Relaxed surfaces of CsSnCuS3 (P4/mcc)

Miller indices refer to the conventional cell with roughly a = 8.9 Å, c = 18.4 Å. A slab's termination, or an adsorbate's site, needn't be the most stable one. Unless it was free, the lattice is the bulk crystal's, which may come from another functional.

A (210) slab (24 Cs, 24 Cu, 72 S and 24 Sn atoms), relaxed in r2SCAN with the first 60 atoms held:
144
Lattice="18.87 0 0 0 19.8275 0 0 0 30.2593" pbc="T T F"
S 9.435 8.59 12.46
Cu 4.718 0.797 12.748
Cu 14.153 0.797 12.748
S 3.042 3.878 12.7
S 15.828 3.878 12.7
S 9.435 3.661 12.814
Cu 4.718 7.338 12.953
Cu 14.153 7.338 12.953
S 6.393 6.088 13.437
S 12.477 6.088 13.437
S 0 6.193 13.659
S 0 1.503 13.893
S 6.393 1.281 13.999
S 12.477 1.281 13.999
Sn 1.699 7.931 14.138
Sn 7.736 7.931 14.138
Sn 11.134 7.931 14.138
Sn 17.171 7.931 14.138
Cs 1.902 17.845 14.138
Cs 7.533 17.845 14.138
Cs 11.337 17.845 14.138
Cs 16.968 17.845 14.138
S 6.393 14.581 14.278
S 12.477 14.581 14.278
S 0 14.359 14.383
S 0 9.669 14.618
S 6.393 9.774 14.84
S 12.477 9.774 14.84
Cu 4.718 8.524 15.324
Cu 14.153 8.524 15.324
S 9.435 12.201 15.462
Cu 4.718 15.065 15.528
Cu 14.153 15.065 15.528
S 3.042 11.984 15.576
S 15.828 11.984 15.576
S 9.435 7.272 15.816
S 3.042 7.386 16.034
S 15.828 7.386 16.034
Cs 2.14 3.966 16.121
Cs 7.295 3.966 16.121
Cs 11.575 3.966 16.121
Cs 16.73 3.966 16.121
Sn 1.699 13.879 16.121
Sn 7.736 13.879 16.121
Sn 11.134 13.879 16.121
Sn 17.171 13.879 16.121
S 3.042 0.545 16.208
S 15.828 0.545 16.208
S 9.435 0.659 16.426
Cu 4.718 12.694 16.714
Cu 14.153 12.694 16.714
S 3.042 15.775 16.666
S 15.828 15.775 16.666
S 9.435 15.557 16.78
Cu 4.718 19.235 16.918
Cu 14.153 19.235 16.918
S 6.393 17.984 17.402
S 12.477 17.984 17.402
S 0 18.09 17.624
S 0 13.4 17.859
S 2.928 16 8.25
S 15.942 16 8.25
S 9.435 16.8 8.613
Cs 2.157 19.373 8.579
Cs 16.713 19.373 8.579
Cs 7.269 19.786 8.649
Cs 11.601 19.786 8.649
Cu 4.738 15.091 8.955
Cu 14.132 15.091 8.955
S 6.544 13.987 9.282
S 12.326 13.987 9.282
S 0 13.766 9.93
Sn 1.696 15.528 10.228
Sn 17.174 15.528 10.228
Sn 7.74 15.832 10.152
Sn 11.13 15.832 10.152
S 6.416 2.761 10.319
S 12.454 2.761 10.319
S 0 2.173 10.359
S 0 17.313 10.62
S 6.291 17.58 10.911
S 12.579 17.58 10.911
Cu 4.687 16.248 11.381
Cu 14.183 16.248 11.381
S 9.435 0.345 11.471
Cu 4.745 3.222 11.585
Cu 14.125 3.222 11.585
S 3.04 0.062 11.66
S 15.83 0.062 11.66
S 9.435 15.149 11.818
S 3.043 15.123 12.148
S 15.827 15.123 12.148
Sn 1.703 1.998 12.166
Sn 17.167 1.998 12.166
Sn 7.727 2.052 12.176
Sn 11.143 2.052 12.176
S 3.032 8.457 12.244
S 15.838 8.457 12.244
Cs 7.232 11.909 12.237
Cs 11.639 11.909 12.237
Cs 2.102 11.771 12.308
Cs 16.768 11.771 12.308
S 6.413 13.123 17.949
S 12.457 13.123 17.949
Cs 7.446 9.846 18.09
Cs 11.424 9.846 18.09
Cs 2.006 9.964 18.097
Cs 16.864 9.964 18.097
Sn 1.69 19.798 18.1
Sn 7.724 19.818 18.068
Sn 11.146 19.818 18.068
Sn 17.18 19.798 18.1
S 0 6.476 18.314
S 6.402 6.564 18.387
S 12.468 6.564 18.387
S 0 1.733 18.626
S 6.369 1.862 18.746
S 12.501 1.862 18.746
Cu 4.652 0.666 19.226
Cu 14.218 0.666 19.226
S 3.088 4.067 19.454
S 9.435 4.093 19.528
S 15.782 4.067 19.454
Cu 4.683 7.057 19.563
Cu 14.187 7.057 19.563
S 9.435 19.342 19.818
Sn 1.701 5.938 20.024
Sn 17.169 5.938 20.024
S 3.015 19.371 20.04
S 15.855 19.371 20.04
Sn 7.746 5.782 20.2
Sn 11.124 5.782 20.2
Cu 4.781 4.65 20.638
Cu 14.089 4.65 20.638
S 3.009 7.801 20.677
S 15.861 7.801 20.677
S 9.435 7.453 20.838
S 0 5.251 21.7
Cs 7.359 1.698 21.856
Cs 11.511 1.698 21.856
Cs 2.016 2.149 21.883
Cs 16.854 2.149 21.883
S 6.41 4.965 22
S 12.46 4.965 22

A (201) slab (24 Cs, 24 Cu, 72 S and 24 Sn atoms), relaxed in r2SCAN with the first 89 atoms held:
144
Lattice="8.8671 0 0 0 38.7677 0 0 0 32.8072" pbc="T T F"
S 3.099 19.636 12.506
S 1.452 0.225 12.62
Cs 0 14.258 12.734
Sn 4.434 14.688 12.835
Cs 4.434 33.874 12.788
Sn 0 34.072 12.835
Cu 4.434 21.237 13.012
S 1.452 29.197 13.061
S 3.099 9.787 13.175
S 5.768 22.897 13.272
S 7.415 3.486 13.386
Cu 4.434 11.446 13.435
Sn 4.434 17.996 13.612
Sn 0 37.379 13.612
Cs 0 18.425 13.713
Cs 4.434 37.577 13.659
S 7.415 32.458 13.827
S 5.768 13.048 13.941
S 1.206 6.449 14.077
S 3.094 25.802 14.207
Cu 1.326 1.55 14.303
Cu 7.541 1.55 14.303
S 3.094 16.066 14.398
S 1.206 35.419 14.528
S 5.768 28.82 14.664
S 7.415 9.41 14.778
Cs 4.434 4.291 14.946
Cs 0 23.443 14.892
Sn 0 4.489 14.993
Sn 4.434 23.873 14.993
Cu 4.434 30.422 15.17
S 7.415 38.382 15.219
S 5.768 18.971 15.333
S 3.099 32.082 15.43
S 1.452 12.671 15.544
Cu 4.434 20.631 15.593
Sn 0 7.797 15.77
Cs 4.434 7.995 15.817
Sn 4.434 27.18 15.77
Cs 0 27.61 15.871
S 1.452 2.876 15.985
S 3.099 22.233 16.099
S 7.661 15.634 16.235
S 5.773 34.987 16.365
Cu 1.326 10.735 16.461
Cu 7.541 10.735 16.461
S 5.773 25.251 16.556
S 7.661 5.836 16.686
S 3.099 38.005 16.822
S 1.452 18.595 16.936
Cs 0 32.628 17.05
Cs 4.434 13.476 17.104
Sn 0 13.674 17.151
Sn 4.434 33.058 17.151
Cu 4.434 0.839 17.328
S 1.452 8.799 17.377
S 3.099 28.156 17.491
S 5.768 2.499 17.588
S 7.415 21.856 17.702
Cu 4.434 29.816 17.751
Sn 0 16.981 17.928
Sn 4.434 36.365 17.928
Cs 4.434 17.179 17.975
Cs 0 36.795 18.029
S 7.415 12.06 18.143
S 5.768 31.418 18.257
S 1.206 24.819 18.393
S 3.094 5.405 18.523
Cu 1.326 19.92 18.619
Cu 7.541 19.92 18.619
S 3.094 34.436 18.714
S 1.206 15.021 18.844
S 5.768 8.423 18.98
S 7.415 27.78 19.094
Cs 0 3.045 19.208
Sn 4.434 3.475 19.309
Cs 4.434 22.661 19.262
Sn 0 22.859 19.309
Cu 4.434 10.024 19.486
S 7.415 17.984 19.535
S 5.768 37.341 19.649
S 3.099 11.684 19.746
Cu 4.434 0.233 19.909
S 1.452 31.041 19.86
Sn 4.434 6.782 20.086
Sn 0 26.166 20.086
Cs 4.434 26.364 20.133
Cs 0 7.212 20.187
S 1.452 21.245 20.301
S 2.014 1.55 8.65
Cu 3.633 2.95 8.814
S 5.223 4.398 8.882
Cs 8.022 38.422 9.293
Sn 2.961 38.432 9.921
S 2.801 7.429 10.017
Cs 8.723 4.219 10.176
S 5.637 10.388 10.232
S 7.183 29.678 10.598
Sn 4.153 5.493 10.695
S 5.111 0.52 10.78
Cu 4.4 12.032 10.857
S 3.154 13.772 11.066
S 1.421 33.067 11.23
Cu 3.98 2.27 11.277
Sn 4.334 8.789 11.393
Cs 4.505 27.46 11.505
Cs 8.765 9.045 11.589
S 2.846 3.957 11.992
Sn 8.403 28.255 12.031
S 7.602 36.023 11.967
S 5.68 6.829 12.112
S 5.866 16.596 12.169
Cu 7.47 31.062 12.204
Cu 1.3 31.157 12.202
S 7.767 26.115 12.476
S 5.869 14.496 20.16
S 3.176 1.859 20.534
S 7.642 34.074 20.487
S 5.866 4.881 20.749
Cu 1.302 29.082 20.721
Cu 7.547 29.207 20.699
S 7.59 24.23 20.916
S 1.399 37.111 21.162
Sn 4.449 12.993 21.328
Cs 4.393 31.957 21.418
Sn 8.861 32.114 21.42
Cs 8.833 13.049 21.577
S 1.453 27.165 21.668
S 3.219 7.701 21.896
Cu 4.392 9.529 21.872
Sn 8.866 35.432 22.156
S 7.054 1.548 22.3
S 5.724 11.129 22.289
S 7.391 30.53 22.387
S 0.865 4.563 22.527
Cs 4.337 35.985 22.565
S 3.103 14.173 22.819
Cu 1.283 38.514 22.785
S 1.307 33.518 22.977
Cu 7.448 38.331 22.997
Sn 0.209 2.458 23.125
Cs 4.131 3.595 23.582
S 7.518 36.375 23.858
S 1.599 1.079 24.434

A (201) slab (24 Cs, 24 Cu, 72 S and 24 Sn atoms), relaxed in r2SCAN with the first 89 atoms held:
144
Lattice="8.8671 0 0 0 38.7677 0 0 0 32.8072" pbc="T T F"
S 3.099 19.636 12.506
S 1.452 0.225 12.62
Cs 0 14.258 12.734
Sn 4.434 14.688 12.835
Cs 4.434 33.874 12.788
Sn 0 34.072 12.835
Cu 4.434 21.237 13.012
S 1.452 29.197 13.061
S 3.099 9.787 13.175
S 5.768 22.897 13.272
S 7.415 3.486 13.386
Cu 4.434 11.446 13.435
Sn 4.434 17.996 13.612
Sn 0 37.379 13.612
Cs 0 18.425 13.713
Cs 4.434 37.577 13.659
S 7.415 32.458 13.827
S 5.768 13.048 13.941
S 1.206 6.449 14.077
S 3.094 25.802 14.207
Cu 1.326 1.55 14.303
Cu 7.541 1.55 14.303
S 3.094 16.066 14.398
S 1.206 35.419 14.528
S 5.768 28.82 14.664
S 7.415 9.41 14.778
Cs 4.434 4.291 14.946
Cs 0 23.443 14.892
Sn 0 4.489 14.993
Sn 4.434 23.873 14.993
Cu 4.434 30.422 15.17
S 7.415 38.382 15.219
S 5.768 18.971 15.333
S 3.099 32.082 15.43
S 1.452 12.671 15.544
Cu 4.434 20.631 15.593
Sn 0 7.797 15.77
Cs 4.434 7.995 15.817
Sn 4.434 27.18 15.77
Cs 0 27.61 15.871
S 1.452 2.876 15.985
S 3.099 22.233 16.099
S 7.661 15.634 16.235
S 5.773 34.987 16.365
Cu 1.326 10.735 16.461
Cu 7.541 10.735 16.461
S 5.773 25.251 16.556
S 7.661 5.836 16.686
S 3.099 38.005 16.822
S 1.452 18.595 16.936
Cs 0 32.628 17.05
Cs 4.434 13.476 17.104
Sn 0 13.674 17.151
Sn 4.434 33.058 17.151
Cu 4.434 0.839 17.328
S 1.452 8.799 17.377
S 3.099 28.156 17.491
S 5.768 2.499 17.588
S 7.415 21.856 17.702
Cu 4.434 29.816 17.751
Sn 0 16.981 17.928
Sn 4.434 36.365 17.928
Cs 4.434 17.179 17.975
Cs 0 36.795 18.029
S 7.415 12.06 18.143
S 5.768 31.418 18.257
S 1.206 24.819 18.393
S 3.094 5.405 18.523
Cu 1.326 19.92 18.619
Cu 7.541 19.92 18.619
S 3.094 34.436 18.714
S 1.206 15.021 18.844
S 5.768 8.423 18.98
S 7.415 27.78 19.094
Cs 0 3.045 19.208
Sn 4.434 3.475 19.309
Cs 4.434 22.661 19.262
Sn 0 22.859 19.309
Cu 4.434 10.024 19.486
S 7.415 17.984 19.535
S 5.768 37.341 19.649
S 3.099 11.684 19.746
Cu 4.434 0.233 19.909
S 1.452 31.041 19.86
Sn 4.434 6.782 20.086
Sn 0 26.166 20.086
Cs 4.434 26.364 20.133
Cs 0 7.212 20.187
S 1.452 21.245 20.301
S 1.986 1.556 8.662
Cu 3.616 2.945 8.822
S 5.21 4.389 8.88
Cs 7.993 38.429 9.282
Sn 2.925 38.427 9.926
S 2.798 7.431 10.015
Cs 8.713 4.247 10.182
S 5.636 10.387 10.232
S 7.183 29.677 10.598
Sn 4.148 5.493 10.693
S 5.082 0.514 10.772
Cu 4.4 12.031 10.862
S 3.155 13.772 11.065
S 1.421 33.067 11.23
Cu 3.96 2.269 11.273
Sn 4.333 8.788 11.393
Cs 4.503 27.465 11.505
Cs 8.767 9.052 11.597
S 2.838 3.961 11.993
Sn 8.402 28.256 12.032
S 7.603 36.023 11.966
S 5.68 6.826 12.106
S 5.864 16.597 12.167
Cu 7.47 31.062 12.204
Cu 1.3 31.157 12.202
S 7.765 26.115 12.477
S 5.808 14.553 20.2
S 3.176 1.859 20.534
S 7.644 34.075 20.483
S 5.867 4.879 20.747
Cu 1.3 29.083 20.722
Cu 7.548 29.209 20.697
S 7.589 24.23 20.915
S 1.394 37.117 21.159
Sn 4.425 13.003 21.339
Cs 4.395 31.981 21.416
Sn 8.862 32.116 21.419
Cs 8.778 13.047 21.555
S 1.453 27.165 21.668
S 3.216 7.689 21.9
Cu 4.367 9.533 21.876
Sn 8.866 35.434 22.153
S 7.044 1.545 22.309
S 5.715 11.128 22.265
S 7.388 30.534 22.383
S 0.853 4.562 22.528
Cs 4.327 36.024 22.59
Cu 1.278 38.519 22.781
S 3.034 14.096 22.861
S 1.308 33.52 22.975
Cu 7.446 38.33 23.004
Sn 0.201 2.458 23.128
Cs 4.121 3.618 23.581
S 7.52 36.372 23.86
S 1.599 1.081 24.431
